Relaxed structures from a DFT study of Pt(CH2CHCH) adsorbed on Pt(111)

They can include metastable forms and reference structures, such as a clean host or a free molecule. Learned potentials proposed many of the starting structures, and made any amorphous part.

A slab (C3H4Pt77), relaxed in rev-vdW-DF2 with the first 38 atoms held:
84
Lattice="12.1874 0 0 -6.0937 10.5546 0 0 0 25" pbc="T T F"
Pt 0 0 6
Pt 4.811 0.555 6
Pt 9.622 1.111 6
Pt 2.245 1.667 6
Pt 7.056 2.222 6
Pt -0.321 2.777 6
Pt 4.49 3.333 6
Pt 9.301 3.889 6
Pt 1.924 4.444 6
Pt 6.735 5 6
Pt -0.641 5.555 6
Pt 4.169 6.111 6
Pt -3.207 6.666 6
Pt 1.604 7.222 6
Pt 6.414 7.777 6
Pt -0.962 8.333 6
Pt 3.849 8.888 6
Pt -3.528 9.444 6
Pt 1.283 9.999 6
Pt 3.207 0.37 8.283
Pt 8.018 0.926 8.283
Pt 0.641 1.481 8.283
Pt 5.452 2.037 8.283
Pt 10.263 2.592 8.283
Pt 2.886 3.148 8.283
Pt 7.697 3.703 8.283
Pt 0.321 4.259 8.283
Pt 5.132 4.814 8.283
Pt -2.245 5.37 8.283
Pt 2.566 5.925 8.283
Pt 7.377 6.481 8.283
Pt 0 7.036 8.283
Pt 4.811 7.592 8.283
Pt -2.566 8.147 8.283
Pt 2.245 8.703 8.283
Pt -5.132 9.258 8.283
Pt -0.321 9.814 8.283
Pt 4.49 10.369 8.283
Pt 6.416 0.726 10.537
Pt 11.232 1.292 10.535
Pt 3.848 1.849 10.55
Pt 8.659 2.406 10.53
Pt 1.274 2.946 10.541
Pt -1.286 4.081 10.529
Pt 8.33 5.188 10.526
Pt 0.958 5.74 10.533
Pt 5.773 6.293 10.537
Pt 3.202 7.4 10.537
Pt 5.456 9.066 10.537
Pt 2.893 10.178 10.526
Pt 1.627 0.155 10.591
Pt 6.082 3.51 10.555
Pt 3.525 4.615 10.553
Pt -1.604 6.867 10.562
Pt -4.158 7.986 10.59
Pt 0.619 8.511 10.572
Pt -1.933 9.618 10.588
Pt 12.16 0.008 12.823
Pt 4.955 0.584 12.772
Pt 9.627 1.12 12.834
Pt 2.149 1.782 12.794
Pt 7.102 2.25 12.839
Pt -0.372 2.809 12.838
Pt 9.299 3.888 12.829
Pt 1.907 4.498 12.838
Pt 6.719 4.994 12.842
Pt -0.649 5.56 12.832
Pt 4.166 6.108 12.839
Pt -3.227 6.606 12.813
Pt 1.613 7.224 12.838
Pt 6.382 7.759 12.838
Pt 3.855 8.889 12.832
Pt 1.351 9.99 12.829
Pt 4.489 3.352 12.916
Pt -0.944 8.335 12.97
Pt -3.56 9.401 13.034
Pt 3.621 1.284 14.844
C -1.353 8.548 15.014
C -2.796 8.838 15.099
C -3.388 10.132 15.11
H -0.714 9.376 15.35
H -3.433 8.01 15.435
H -1.08 7.592 15.476
H -4.409 10.223 15.508

A slab (C3H4Pt77), relaxed in rev-vdW-DF2 with the first 38 atoms held:
84
Lattice="12.1874 0 0 -6.0937 10.5546 0 0 0 25" pbc="T T F"
Pt 0 0 6
Pt 4.811 0.555 6
Pt 9.622 1.111 6
Pt 2.245 1.667 6
Pt 7.056 2.222 6
Pt -0.321 2.777 6
Pt 4.49 3.333 6
Pt 9.301 3.889 6
Pt 1.924 4.444 6
Pt 6.735 5 6
Pt -0.641 5.555 6
Pt 4.169 6.111 6
Pt -3.207 6.666 6
Pt 1.604 7.222 6
Pt 6.414 7.777 6
Pt -0.962 8.333 6
Pt 3.849 8.888 6
Pt -3.528 9.444 6
Pt 1.283 9.999 6
Pt 3.207 0.37 8.283
Pt 8.018 0.926 8.283
Pt 0.641 1.481 8.283
Pt 5.452 2.037 8.283
Pt 10.263 2.592 8.283
Pt 2.886 3.148 8.283
Pt 7.697 3.703 8.283
Pt 0.321 4.259 8.283
Pt 5.132 4.814 8.283
Pt -2.245 5.37 8.283
Pt 2.566 5.925 8.283
Pt 7.377 6.481 8.283
Pt 0 7.036 8.283
Pt 4.811 7.592 8.283
Pt -2.566 8.147 8.283
Pt 2.245 8.703 8.283
Pt -5.132 9.258 8.283
Pt -0.321 9.814 8.283
Pt 4.49 10.369 8.283
Pt 1.614 0.19 10.53
Pt 6.431 0.749 10.541
Pt 11.222 1.298 10.538
Pt 3.879 1.847 10.544
Pt 1.301 2.957 10.533
Pt 3.555 4.622 10.538
Pt 0.981 5.721 10.543
Pt -1.585 6.847 10.549
Pt 3.215 7.399 10.535
Pt -4.185 7.972 10.509
Pt 5.442 9.079 10.524
Pt 2.876 10.186 10.538
Pt 8.678 2.433 10.592
Pt 6.124 3.54 10.594
Pt -1.291 4.072 10.56
Pt 8.343 5.164 10.566
Pt 5.794 6.277 10.575
Pt 0.632 8.506 10.569
Pt -1.902 9.61 10.571
Pt -3.315 6.783 12.686
Pt 0.014 0.021 12.832
Pt 4.838 0.543 12.847
Pt 9.634 1.074 12.843
Pt 2.288 1.669 12.833
Pt 7.07 2.197 12.848
Pt -0.26 2.756 12.814
Pt 4.538 3.337 12.848
Pt 2.014 4.423 12.841
Pt -0.498 5.519 12.808
Pt 4.198 6.116 12.842
Pt 1.643 7.23 12.845
Pt 6.366 7.838 12.819
Pt 3.851 8.892 12.831
Pt -3.524 9.503 12.839
Pt 1.28 9.976 12.849
Pt 9.36 3.811 13
Pt 6.798 5.025 13.045
Pt -0.966 8.287 12.986
Pt -2.043 6.354 14.812
C 9.564 4.321 14.927
C 7.146 5.216 15.093
H 6.678 6.15 15.437
H -1.856 3.785 15.5
H 6.563 4.366 15.496
C 8.555 5.074 15.59
H 8.63 5.147 16.689

A slab (C3H4Pt77), relaxed in rev-vdW-DF2 with the first 38 atoms held:
84
Lattice="12.1874 0 0 -6.0937 10.5546 0 0 0 25" pbc="T T F"
Pt 0 0 6
Pt 4.811 0.555 6
Pt 9.622 1.111 6
Pt 2.245 1.667 6
Pt 7.056 2.222 6
Pt -0.321 2.777 6
Pt 4.49 3.333 6
Pt 9.301 3.889 6
Pt 1.924 4.444 6
Pt 6.735 5 6
Pt -0.641 5.555 6
Pt 4.169 6.111 6
Pt -3.207 6.666 6
Pt 1.604 7.222 6
Pt 6.414 7.777 6
Pt -0.962 8.333 6
Pt 3.849 8.888 6
Pt -3.528 9.444 6
Pt 1.283 9.999 6
Pt 3.207 0.37 8.283
Pt 8.018 0.926 8.283
Pt 0.641 1.481 8.283
Pt 5.452 2.037 8.283
Pt 10.263 2.592 8.283
Pt 2.886 3.148 8.283
Pt 7.697 3.703 8.283
Pt 0.321 4.259 8.283
Pt 5.132 4.814 8.283
Pt -2.245 5.37 8.283
Pt 2.566 5.925 8.283
Pt 7.377 6.481 8.283
Pt 0 7.036 8.283
Pt 4.811 7.592 8.283
Pt -2.566 8.147 8.283
Pt 2.245 8.703 8.283
Pt -5.132 9.258 8.283
Pt -0.321 9.814 8.283
Pt 4.49 10.369 8.283
Pt 6.417 0.735 10.534
Pt 8.677 2.401 10.533
Pt 6.1 3.496 10.539
Pt 8.352 5.176 10.53
Pt 0.958 5.729 10.539
Pt -1.603 6.85 10.528
Pt -4.174 7.961 10.534
Pt 0.644 8.515 10.532
Pt 5.461 9.066 10.529
Pt -1.928 9.627 10.537
Pt 2.899 10.175 10.536
Pt 1.618 0.208 10.589
Pt 11.244 1.303 10.562
Pt 3.821 1.845 10.593
Pt 1.291 2.947 10.587
Pt -1.26 4.051 10.574
Pt 3.535 4.624 10.551
Pt 5.771 6.279 10.552
Pt 3.213 7.389 10.553
Pt 4.85 0.535 12.822
Pt 9.638 1.1 12.828
Pt 7.135 2.2 12.836
Pt 4.655 3.334 12.791
Pt 9.323 3.891 12.841
Pt 1.854 4.569 12.775
Pt 6.793 5.015 12.835
Pt -0.678 5.601 12.832
Pt -3.195 6.665 12.832
Pt 1.601 7.279 12.841
Pt 6.423 7.754 12.841
Pt -0.955 8.347 12.839
Pt 3.856 8.875 12.839
Pt -3.515 9.403 12.835
Pt 1.303 9.999 12.834
Pt 6.071 10.492 12.814
Pt 4.187 6.118 12.915
Pt 2.25 1.609 13.032
Pt -0.314 2.783 12.971
Pt 3.286 4.069 14.84
C 0.123 2.618 15.013
C 1.327 1.772 15.099
C 2.672 2.233 15.11
H 1.166 0.74 15.437
H 0.283 3.65 15.353
H 3.443 1.556 15.506
H -0.758 2.155 15.473

A slab (C3H4Pt77), relaxed in rev-vdW-DF2 with the first 38 atoms held:
84
Lattice="12.1874 0 0 -6.0937 10.5546 0 0 0 25" pbc="T T F"
Pt 0 0 6
Pt 4.811 0.555 6
Pt 9.622 1.111 6
Pt 2.245 1.667 6
Pt 7.056 2.222 6
Pt -0.321 2.777 6
Pt 4.49 3.333 6
Pt 9.301 3.889 6
Pt 1.924 4.444 6
Pt 6.735 5 6
Pt -0.641 5.555 6
Pt 4.169 6.111 6
Pt -3.207 6.666 6
Pt 1.604 7.222 6
Pt 6.414 7.777 6
Pt -0.962 8.333 6
Pt 3.849 8.888 6
Pt -3.528 9.444 6
Pt 1.283 9.999 6
Pt 3.207 0.37 8.283
Pt 8.018 0.926 8.283
Pt 0.641 1.481 8.283
Pt 5.452 2.037 8.283
Pt 10.263 2.592 8.283
Pt 2.886 3.148 8.283
Pt 7.697 3.703 8.283
Pt 0.321 4.259 8.283
Pt 5.132 4.814 8.283
Pt -2.245 5.37 8.283
Pt 2.566 5.925 8.283
Pt 7.377 6.481 8.283
Pt 0 7.036 8.283
Pt 4.811 7.592 8.283
Pt -2.566 8.147 8.283
Pt 2.245 8.703 8.283
Pt -5.132 9.258 8.283
Pt -0.321 9.814 8.283
Pt 4.49 10.369 8.283
Pt 6.423 0.725 10.545
Pt 11.234 1.274 10.529
Pt 3.856 1.838 10.543
Pt 8.661 2.402 10.534
Pt 1.285 2.946 10.529
Pt 6.108 3.516 10.543
Pt -1.284 4.063 10.531
Pt 3.527 4.625 10.527
Pt 0.957 5.737 10.532
Pt 5.779 6.29 10.535
Pt 3.194 7.402 10.536
Pt 5.455 9.059 10.536
Pt 2.885 10.168 10.528
Pt 1.628 0.146 10.573
Pt 8.361 5.207 10.571
Pt -1.6 6.868 10.61
Pt -4.154 7.956 10.575
Pt 0.604 8.508 10.597
Pt -1.917 9.607 10.592
Pt 4.756 0.668 12.784
Pt 9.626 1.081 12.826
Pt 2.21 1.688 12.835
Pt 7.07 2.21 12.841
Pt -0.324 2.732 12.829
Pt 4.486 3.382 12.828
Pt 9.305 3.838 12.835
Pt 1.936 4.426 12.835
Pt 6.743 4.988 12.837
Pt -0.6 5.448 12.817
Pt 4.176 6.099 12.829
Pt 1.626 7.175 12.84
Pt 6.394 7.768 12.824
Pt 3.855 8.865 12.837
Pt 1.342 9.956 12.839
Pt 6.083 10.538 12.839
Pt -3.237 6.583 12.958
Pt -3.552 9.485 12.968
Pt -0.974 8.193 13.088
C -2.388 7.566 14.493
C -3.094 8.794 14.919
Pt -0.438 10.104 14.861
H -1.931 6.918 15.26
H -4.096 8.625 15.355
C -2.23 9.719 15.735
H 3.357 0.109 15.988
H -1.895 9.198 16.662

A slab (C3H4Pt77), relaxed in rev-vdW-DF2 with the first 38 atoms held:
84
Lattice="12.1874 0 0 -6.0937 10.5546 0 0 0 25" pbc="T T F"
Pt 0 0 6
Pt 4.811 0.555 6
Pt 9.622 1.111 6
Pt 2.245 1.667 6
Pt 7.056 2.222 6
Pt -0.321 2.777 6
Pt 4.49 3.333 6
Pt 9.301 3.889 6
Pt 1.924 4.444 6
Pt 6.735 5 6
Pt -0.641 5.555 6
Pt 4.169 6.111 6
Pt -3.207 6.666 6
Pt 1.604 7.222 6
Pt 6.414 7.777 6
Pt -0.962 8.333 6
Pt 3.849 8.888 6
Pt -3.528 9.444 6
Pt 1.283 9.999 6
Pt 3.207 0.37 8.283
Pt 8.018 0.926 8.283
Pt 0.641 1.481 8.283
Pt 5.452 2.037 8.283
Pt 10.263 2.592 8.283
Pt 2.886 3.148 8.283
Pt 7.697 3.703 8.283
Pt 0.321 4.259 8.283
Pt 5.132 4.814 8.283
Pt -2.245 5.37 8.283
Pt 2.566 5.925 8.283
Pt 7.377 6.481 8.283
Pt 0 7.036 8.283
Pt 4.811 7.592 8.283
Pt -2.566 8.147 8.283
Pt 2.245 8.703 8.283
Pt -5.132 9.258 8.283
Pt -0.321 9.814 8.283
Pt 4.49 10.369 8.283
Pt 1.596 0.168 10.535
Pt 11.231 1.286 10.53
Pt 3.854 1.846 10.527
Pt 8.672 2.406 10.533
Pt 1.286 2.947 10.524
Pt 6.105 3.519 10.529
Pt 3.54 4.629 10.532
Pt 8.361 5.193 10.54
Pt 0.973 5.748 10.546
Pt 5.797 6.299 10.53
Pt -4.169 7.965 10.545
Pt 6.434 0.727 10.557
Pt -1.264 4.085 10.559
Pt -1.578 6.858 10.561
Pt 3.229 7.406 10.558
Pt 0.664 8.523 10.587
Pt 5.411 9.06 10.61
Pt -1.913 9.617 10.56
Pt 2.899 10.166 10.569
Pt 4.811 0.621 12.834
Pt 9.663 1.146 12.814
Pt 2.261 1.654 12.835
Pt 7.071 2.28 12.83
Pt -0.292 2.733 12.839
Pt 4.514 3.335 12.834
Pt 9.305 3.892 12.837
Pt 1.96 4.372 12.8
Pt 6.778 5.015 12.834
Pt 4.276 6.067 12.824
Pt -3.175 6.68 12.843
Pt 1.751 7.141 12.806
Pt -1.002 8.458 12.841
Pt -3.558 9.469 12.844
Pt -0.636 5.457 12.858
Pt 6.431 7.783 12.855
Pt 1.3 10.122 12.914
Pt 6.095 10.546 12.855
Pt 3.822 8.909 13.088
Pt -0.017 7.112 14.835
C 1.977 7.418 14.824
C 2.615 8.738 14.97
C 1.729 9.925 14.953
H 8.298 0.28 15.336
H 2.484 6.578 15.328
H 0.736 9.76 15.399
H 3.483 8.775 15.649
